Relaxed structures: amorphous Al73Hf20Y7 oxide

A learned potential made each cell by melting and quenching, and DFT then relaxed it at 0 K.

A cell of the glass, with its volume free (Al29Hf8O64Y3), relaxed in r2SCAN+rVV10:
104
Lattice="10.5729 0 0 0 10.5729 0 0 0 10.5729" pbc="T T T"
O 1.694 0.208 0.014
Al 6.045 8.761 0.204
Al 2.437 3.844 0.263
Y 3.863 0.693 0.368
O 9.286 4.514 0.522
Al 4.438 6.198 0.725
O 0.508 8.437 0.736
O 2.728 7.008 0.797
Al 9.276 1.798 0.894
Al 7.654 5.451 0.926
O 6.912 3.828 1.132
O 9.497 10.568 1.143
Al 0.64 10.078 1.229
O 4.893 9.532 1.266
O 2.757 2.515 1.424
O 7.411 8.663 1.363
O 1.398 4.683 1.5
O 6.104 6.284 1.716
O 7.58 1.462 1.89
Al 2.203 6.101 2.199
O 8.673 6.204 2.207
O 10.209 2.578 2.293
Hf 10.151 4.734 2.463
O 3.847 5.712 2.476
Al 8.139 10.327 2.504
Al 6.99 2.926 2.722
Al 7.625 7.543 2.735
O 1.138 0.109 2.783
O 3.995 0.742 2.826
O 0.759 6.52 3.025
Al 4.945 9.857 3.019
Hf 2.33 1.725 3.135
O 8.989 8.666 3.219
Al 5.338 5.706 3.412
O 5.619 3.895 3.463
O 8.323 3.676 3.636
O 6.64 9.949 3.557
Al 10.29 7.654 3.836
O 9.063 0.695 3.852
Al 9.789 2.442 4.098
O 4.199 8.707 4.129
O 6.788 6.837 4.165
O 0.279 4.041 4.271
Al 0.035 10.471 4.414
O 0.762 8.863 4.497
O 6.659 1.962 4.69
O 0.87 1.522 4.786
O 3.357 2.576 4.755
Al 5.089 2.848 4.822
O 4.521 6.161 4.997
O 9.63 6.522 4.99
Al 7.587 3.452 5.434
Hf 5.582 8.181 5.518
Hf 7.6 0.112 5.579
O 9.209 2.77 5.805
Al 8.056 6.872 5.772
Y 2.386 8.4 5.781
O 7.563 8.622 5.77
O 9.669 10.374 5.991
O 5.797 3.831 6.136
Hf 10.246 4.65 6.095
O 8.126 5.008 6.133
O 5.561 10.163 6.132
O 2.8 10.51 6.213
Hf 2.151 1.958 6.387
Al 5.042 5.412 6.455
O 1.019 6.199 6.812
O 1.439 3.759 6.955
O 6.357 6.5 6.965
O 4.21 8.011 7.007
Al 4.28 0.067 7.236
O 7.464 0.939 7.348
O 4.068 1.879 7.335
O 8.858 7.113 7.436
O 0.841 8.807 7.368
Al 10.489 10.266 7.498
O 3.816 4.944 7.628
Al 10.566 7.339 7.705
O 0.949 1.086 7.841
Al 2.1 5.343 7.976
O 9.487 4.49 8.223
Hf 7.745 5.558 8.26
Al 3.981 8.115 8.747
Hf 4.52 3.319 8.751
O 2.515 7.116 8.813
Al 7.901 0.371 8.906
O 6.504 4.024 8.946
O 4.051 9.913 8.876
O 9.466 10.085 8.884
O 10.508 6.983 9.409
Al 1.274 1.499 9.497
O 2.747 2.506 9.507
O 1.42 4.727 9.526
O 7.01 9.606 9.606
Al 10.318 4.142 9.722
O 8.182 1.788 9.967
O 5.366 1.962 10.032
O 7.726 6.465 10.035
O 5.029 7.465 10.049
Al 1.442 7.351 10.236
O 0.047 2.453 10.252
Al 6.847 2.833 10.277
Y 9.015 8.427 10.298
O 4.026 4.634 10.427

A cell of the glass, with its volume free (Al28Hf8O61Y2), relaxed in r2SCAN+rVV10:
99
Lattice="10.4306 0 0 0 10.4306 0 0 0 10.4306" pbc="T T T"
O 6.201 0.714 0.134
O 7.827 2.939 0.088
Hf 2.533 1.474 0.182
Al 4.047 4.167 0.171
O 0.321 4.662 0.343
Al 3.772 9.083 0.407
O 1.014 10.216 0.444
Al 7.34 4.576 0.599
O 5.65 4.266 1.02
O 1.038 7.381 0.969
O 7.081 7.799 0.985
O 8.53 0.138 1.067
Al 7.442 1.498 1.083
O 0.905 2.268 1.15
O 3.132 5.281 1.242
Al 8.532 8.805 1.167
O 3.801 2.626 1.317
O 3.294 10.374 1.635
Al 10.165 3.702 1.665
O 4.254 7.896 1.675
O 8.501 4.984 1.803
Hf 10.349 0.603 1.911
O 9.109 2.317 2.323
Al 5.15 3.058 2.296
Al 5.904 7.862 2.325
O 6.547 2.03 2.532
Al 3.805 6.337 2.463
O 9.597 8.909 2.6
O 5.487 6.309 3.129
Y 0.729 7.384 3.128
O 6.767 9.093 3.147
O 0.022 4.649 3.297
Al 2.973 10.293 3.44
Al 8.745 5.311 3.482
O 1.108 0.865 3.55
O 2.679 6.538 3.731
O 4.711 3.811 3.825
O 1.906 8.969 3.897
Hf 7.875 2.283 4.098
O 8.813 0.371 4.321
O 7.551 4.297 4.266
O 9.104 6.889 4.264
O 3.861 1.168 4.358
O 4.317 9.217 4.515
Hf 8.061 8.875 4.554
Al 3.611 2.832 4.835
Al 10.399 1.026 4.857
Al 0.459 3.963 4.897
O 9.734 2.639 5.002
Hf 5.683 5.336 5.021
O 2.089 3.549 5.148
O 6.386 1.698 5.343
Al 5.179 0.171 5.372
O 6.767 7.028 5.354
Hf 3.048 7.856 5.367
O 0.983 7.521 5.805
O 4.02 5.945 5.902
O 6.59 9.513 5.936
O 10.189 5.129 5.992
Al 9.764 6.843 6.021
O 9.255 8.628 6.34
O 0.305 0.488 6.434
O 4.292 3.053 6.452
Al 0.662 9.154 6.645
O 2.385 9.481 6.61
Al 6.034 7.962 6.654
Al 5.953 2.673 6.792
O 6.503 4.397 6.772
O 4.696 0.484 7.12
O 4.328 8.144 7.154
O 0.765 3.247 7.542
Y 2.797 4.284 7.478
O 8.945 6.56 7.67
Al 3.138 0.023 7.838
Al 10.234 4.723 7.763
Al 0.42 1.563 7.867
Al 7.452 5.433 7.96
O 6.247 6.81 7.975
O 6.719 1.879 8.155
O 8.653 4.074 8.2
O 1.168 5.706 8.349
Al 9.074 8.342 8.343
O 0.359 8.833 8.337
O 1.915 1.036 8.58
Al 4.071 7.33 8.715
O 7.4 8.946 8.67
Hf 5.939 0.017 8.839
O 9.426 1.318 8.773
Al 8.235 2.508 8.859
O 3.791 5.639 9.198
O 3.12 3.198 9.454
O 3.895 10.428 9.517
Al 6.718 7.461 9.667
O 2.637 8.083 9.669
O 5.155 8.346 9.742
O 7.265 5.728 9.755
Al 0.785 8.659 10.074
O 9.388 8.239 10.162
Hf 1.714 5.881 10.287

A cell of the glass, with its volume free (Al27Hf7O59Y3), relaxed in r2SCAN+rVV10:
96
Lattice="10.1978 0 0 0 10.1978 0 0 0 10.1978" pbc="T T T"
Al 4.393 0.807 0.086
O 3.584 2.527 0.137
O 8.05 7.973 0.105
O 7.943 4.807 0.217
Al 7.939 1.483 0.271
O 0.132 9.121 0.254
Y 1.392 1.874 0.696
Al 6.245 8.349 0.69
Al 1.734 8.741 0.734
O 2.869 10.145 0.7
O 9.399 2.534 0.764
O 4.942 4.411 1.144
Al 6.693 4.194 1.35
Y 3.756 6.321 1.447
O 6.951 2.461 1.515
O 8.382 0.381 1.639
Al 8.789 8.832 1.609
O 4.797 8.3 1.834
O 4.702 1.092 1.886
Al 4.073 2.963 1.884
O 2.331 8.348 2.347
O 7.155 8.269 2.278
O 2.395 3.024 2.418
Al 3.698 9.628 2.35
Al 9.114 1.982 2.583
O 9.817 7.842 2.587
O 0.505 1.218 2.752
O 1.957 5.655 2.803
O 7.035 4.854 2.926
Al 6.15 1.706 2.957
O 9.745 3.809 3.258
Al 1.327 4.102 3.346
O 5.051 3.09 3.379
O 4.887 6.171 3.523
Al 6.091 7.576 3.466
Hf 1.133 7.315 3.65
O 7.859 1.881 3.834
O 3.255 10.116 3.943
Al 5.574 4.56 4.173
O 5.747 0.663 4.304
Hf 8.417 5.081 4.389
Y 1.569 1.079 4.597
O 7.236 6.799 4.695
O 5.123 8.272 4.821
O 10.134 6.188 4.888
O 0.766 9.005 5.005
Al 7.251 0.888 5.15
O 1.661 3.58 5.051
O 7.905 9.481 5.194
Al 4.199 6.646 5.286
O 2.573 7.249 5.285
Al 4.409 10.192 5.317
O 6.817 4.167 5.427
O 4.201 4.806 5.407
O 3.588 1.727 5.787
Al 9.414 9.004 5.787
Al 3.257 3.458 5.919
O 0.294 1.891 6.329
O 9.052 4.56 6.335
Hf 6.674 7.967 6.362
Al 1.908 8.454 6.372
Al 0.409 3.613 6.55
O 5.64 9.837 6.609
O 7.351 1.725 6.686
O 8.862 7.575 6.668
O 2.869 9.837 6.658
Al 9.978 6.205 6.76
O 4.941 6.903 6.957
O 1.139 5.084 7.198
O 9.949 9.844 7.218
Hf 7.326 3.661 7.414
Al 2.897 1.223 7.579
O 2.838 3.12 7.632
O 1.037 7.579 7.632
O 7.105 5.846 7.939
Al 9.971 1.297 7.96
O 5.405 4.074 8.09
O 7.339 8.802 8.093
Hf 6.491 0.48 8.208
O 9.395 3.145 8.305
Al 5.273 5.89 8.393
O 4.424 1.044 8.517
O 1.418 1.208 8.727
Hf 9.348 8.603 8.699
Al 3.939 3.585 8.931
O 9.536 6.327 8.913
Hf 1.561 5.902 8.997
O 8.675 0.528 9.08
O 3.557 5.349 9.127
O 6.934 2.306 9.156
Al 7.742 6.35 9.528
Al 9.472 3.975 9.91
O 5.839 6.771 9.973
O 0.966 4.373 10.148
O 5.904 9.954 10.131
O 2.325 7.319 10.172

A cell of the glass, with its volume free (Al29Hf8O64Y3), relaxed in r2SCAN+rVV10:
104
Lattice="10.6058 0 0 0 10.6058 0 0 0 10.6058" pbc="T T T"
O 8.458 7.011 0.249
O 9.316 9.841 0.215
O 2.942 6.907 0.337
O 2.272 4.506 0.355
Al 6.838 7.679 0.412
Hf 3.243 0.683 0.516
O 7.585 3.99 0.472
O 0.736 8.338 0.749
Al 8.413 0.686 0.761
Hf 0.986 2.926 0.865
Hf 4.199 5.357 1.111
O 6.906 1.615 1.219
O 1.421 0.931 1.355
O 4.767 10.076 1.646
Al 2.089 7.64 1.661
O 9.48 1.931 1.764
Al 8.523 3.464 1.846
O 9.391 5.033 1.812
O 4.192 1.927 1.995
Al 5.627 0.927 2.125
O 6.66 8.187 2.145
Y 0.174 9.931 2.18
O 1.276 6.287 2.414
O 8.267 10.413 2.44
O 4.134 7.22 2.452
O 5.725 5.116 2.728
Al 5.017 8.708 2.68
O 1.144 3.481 2.819
Al 10.158 6.28 2.765
O 9.522 7.915 2.824
O 2.098 8.934 2.879
O 3.39 4.786 3.128
Al 8.044 8.785 3.107
O 7.935 3.252 3.501
O 6.282 0.954 3.748
Al 1.775 5.267 3.849
Al 4.337 6.141 3.886
Hf 8.501 1.251 3.952
Y 3.908 2.687 3.994
Al 1.034 2.591 4.301
Hf 6.856 4.774 4.336
O 0.036 5.52 4.33
O 9.892 10.273 4.289
O 2.206 1.31 4.377
O 4.497 9.185 4.378
Al 2.757 8.527 4.467
O 8.2 6.367 4.643
O 2.8 6.741 4.691
O 7.24 9.026 4.711
O 10.11 2.176 5.017
O 5.671 6.526 4.971
O 2.009 3.872 5.241
O 5.318 3.835 5.334
Al 7.042 7.467 5.506
Hf 5.832 10.576 5.474
Al 9.732 6.239 5.587
O 1.784 9.547 5.553
O 4.337 1.202 5.703
Al 0.001 9.484 5.688
O 7.653 1.356 5.816
Al 2.698 0.488 6.047
O 10.326 7.821 6.126
O 7.72 4.375 6.278
Al 10.443 1.573 6.696
O 1.576 1.704 6.866
Al 7.892 2.73 6.928
Al 2.154 3.397 6.956
O 10.017 10.531 6.994
Al 5.281 3.815 7.114
O 7.595 7.259 7.118
O 10.124 5.579 7.16
O 3.436 10.088 7.403
O 6.393 10.16 7.364
O 9.53 2.742 7.608
Al 7.548 5.599 7.619
O 3.736 3.279 7.695
O 5.798 5.354 7.867
Al 0.018 7.146 7.9
O 6.459 2.755 7.951
O 1.362 4.104 8.324
O 1.702 7.448 8.348
O 4.477 8 8.407
Al 2.841 8.737 8.413
Al 10.178 4.249 8.513
Y 8.395 9.979 8.522
O 9.715 8.341 8.743
O 8.466 4.922 8.901
Al 4.861 6.4 8.927
Hf 5.143 9.935 8.912
O 3.405 5.476 8.993
Al 3.169 3.717 9.435
O 8.011 1.224 9.663
O 0.056 6.141 9.745
Al 1.88 6.077 9.744
O 5.013 1.071 9.933
O 6.652 9.056 9.912
O 3.17 9.696 9.905
Hf 6.456 2.624 10.042
O 2.439 2.202 10.078
O 10.173 3.662 10.284
O 4.779 3.804 10.427
Al 9.87 8.093 10.462
Al 8.989 5.238 10.597
O 5.61 6.482 10.567

A cell of the glass, with its volume free (Al28Hf8O61Y2), relaxed in r2SCAN+rVV10:
99
Lattice="10.5031 0 0 0 10.5031 0 0 0 10.5031" pbc="T T T"
Hf 7.361 0.342 0.047
Al 2.505 3.627 0.094
O 5.322 6.308 0.1
O 9.49 0.107 0.275
O 5.314 0.401 0.31
O 2.364 1.643 0.312
Al 4.095 1.611 0.471
Y 4.779 8.735 0.617
O 8.977 7.948 0.805
O 10.285 5.256 0.856
O 10.257 2.329 1.147
O 7.571 5.643 1.162
O 0.912 8.771 1.449
O 7.255 2.227 1.614
Al 9.143 6.387 1.633
Al 9.655 9.403 1.65
Al 0.358 3.839 1.778
O 2.111 4.102 1.762
O 7.926 10.102 2.032
Al 6.165 6.174 2.15
O 4.435 2.054 2.167
O 5.992 7.939 2.202
O 3.582 9.681 2.246
Al 5.853 3.091 2.362
O 5.089 4.727 2.367
Al 2.311 8.463 2.528
Hf 8.972 1.737 2.641
O 3.044 6.898 2.561
O 10.176 0.076 2.934
Al 6.79 9.241 3.05
O 9.521 6.983 3.184
Al 4.058 0.649 3.306
O 10.055 3.551 3.318
Hf 3.108 5.114 3.388
O 5.81 0.123 3.539
O 2.376 0.894 3.796
O 7.009 5.965 3.764
O 6.321 3.159 4.085
O 1.547 8.764 4.093
Al 0.968 10.413 4.066
O 2.108 3.647 4.354
O 7.57 8.52 4.401
O 8.245 1.547 4.522
Al 8.481 6.788 4.565
Al 6.364 1.449 4.685
Al 6.154 4.786 4.729
O 1.416 5.928 4.662
Al 0.291 4.446 4.768
O 4.478 5.376 4.948
O 4.482 1.583 5.041
O 9.224 5.184 5.299
Al 1.728 7.515 5.344
O 0.553 0.83 5.472
Hf 2.23 2.053 5.55
Al 7.365 9.37 5.902
O 3.353 7.681 6.042
O 0.313 3.186 6.091
O 6.47 0.419 6.152
O 8.968 10.034 6.213
Hf 9.351 1.543 6.34
O 6.607 5.393 6.34
O 8.82 7.303 6.336
Hf 4.935 6.612 6.639
O 0.944 8.331 6.698
O 2.99 0.581 6.76
Al 4.784 0.895 6.792
O 6.326 8.251 6.781
O 8.167 3.146 6.926
Al 9.771 8.653 6.993
Hf 8.492 5.285 7.206
O 2.507 3.197 7.426
O 5.282 2.506 7.52
Y 2.789 9.229 7.77
Al 0.745 3.379 7.866
O 10.447 1.737 8.134
O 10.339 4.938 8.126
O 4.297 5.299 8.061
O 4.826 10.227 8.142
Al 6.943 2.767 8.151
Al 4.047 3.564 8.203
Al 5.895 8.896 8.342
O 4.608 7.67 8.467
O 9.207 9.109 8.536
O 7.538 1.371 8.95
O 6.977 4.246 9.009
O 8.01 6.52 8.954
O 1.402 9.948 9.391
Al 3.841 6.366 9.544
O 0.28 7.179 9.568
Al 9.029 7.803 9.568
O 0.967 3.43 9.702
Al 0.604 5.414 9.717
O 2.426 5.336 9.885
O 6.764 9.013 9.853
Hf 0.517 1.221 10.013
O 4.135 3.154 9.97
Al 6.889 5.627 10.014
O 2.952 7.889 10.195
Al 1.298 8.433 10.278

A cell of the glass, with its volume free (Al27Hf7O59Y3), relaxed in r2SCAN+rVV10:
96
Lattice="10.3469 0 0 0 10.3469 0 0 0 10.3469" pbc="T T T"
Al 1.102 5.13 0.201
O 0.805 6.838 0.269
Al 9.432 7.186 0.347
O 0.732 9.47 0.441
Hf 2.406 8.27 0.476
Al 6.488 6.142 0.581
O 10.274 3.947 0.757
O 5.54 4.7 0.77
O 8.271 5.87 0.76
O 3.351 6.515 0.944
O 8.718 0.082 1.018
O 4.172 9.223 1.064
Hf 4.303 0.948 1.396
O 4.044 3.029 1.541
Al 10.024 9.534 1.846
Hf 8.62 3.719 1.905
O 6.393 7.355 1.871
Y 1.666 2.78 1.987
O 9.301 7.929 1.985
Al 7.544 0.628 2.145
Al 5.322 8.658 2.277
O 7.175 2.311 2.398
O 1.721 4.996 2.4
O 5.944 10.317 2.419
Al 5.394 4.013 2.48
O 2.704 0.808 2.58
O 2.148 8.319 2.58
O 9.921 2.33 2.657
O 7.053 4.812 2.8
Hf 3.059 6.444 2.91
Hf 8.094 6.576 3.019
O 9.565 5.179 3.274
O 0.353 10.255 3.3
O 4.601 5.357 3.594
Al 2.07 9.784 3.636
O 8.217 0.258 3.807
O 4.507 8.329 3.81
O 5.107 3.001 3.937
Al 9.803 1.277 4.067
Al 0.796 4.884 4.137
O 1.702 3.231 4.315
O 7.66 7.766 4.466
O 1.916 6.26 4.598
Y 6.822 2.058 4.708
O 3.341 0.294 4.971
O 8.921 2.436 5.084
Al 5.125 4.499 5.117
Al 7.843 9.347 5.051
O 1.382 8.854 5.178
Al 4.572 9.377 5.209
O 6.805 4.053 5.625
O 6.232 10.142 5.621
O 0.606 1.207 5.676
Hf 2.668 2.127 5.698
O 0.083 4.691 5.828
Al 2.153 7.425 5.878
O 4.161 3.334 6.23
Al 0.365 9.834 6.225
Al 10.124 2.935 6.278
O 8.994 9.621 6.318
O 3.651 8.405 6.448
O 4.954 5.663 6.577
Al 7.658 4.298 7.142
O 1.527 3.26 7.237
Al 0.993 5.057 7.323
O 2.029 6.438 7.274
O 6.472 8.24 7.403
Al 6.462 9.973 7.489
O 2.766 1.13 7.62
O 8.135 5.857 7.589
O 9 3.188 7.652
Al 4.728 4.161 7.719
O 1.072 9.542 7.79
Al 2.899 9.645 7.773
O 4.807 10.272 7.925
Hf 4.604 7.057 8.037
O 6.373 3.5 8.168
O 7.542 0.709 8.35
Al 7.605 7.262 8.343
O 3.962 2.967 8.835
Al 4.315 1.251 8.929
Al 2.065 2.387 8.887
O 0.275 4.897 8.905
O 4.104 5.346 8.936
O 3.273 8.365 8.974
Al 6.992 2.186 9.239
Y 9.685 10.246 9.201
O 0.391 1.907 9.304
O 8.796 8.107 9.337
Al 9.707 3.389 9.373
O 6.181 6.879 9.391
O 3.01 1.036 10.131
O 5.656 1.424 10.128
O 8.186 2.956 10.247
O 2.251 3.819 10.26
Al 4.011 4.172 10.337
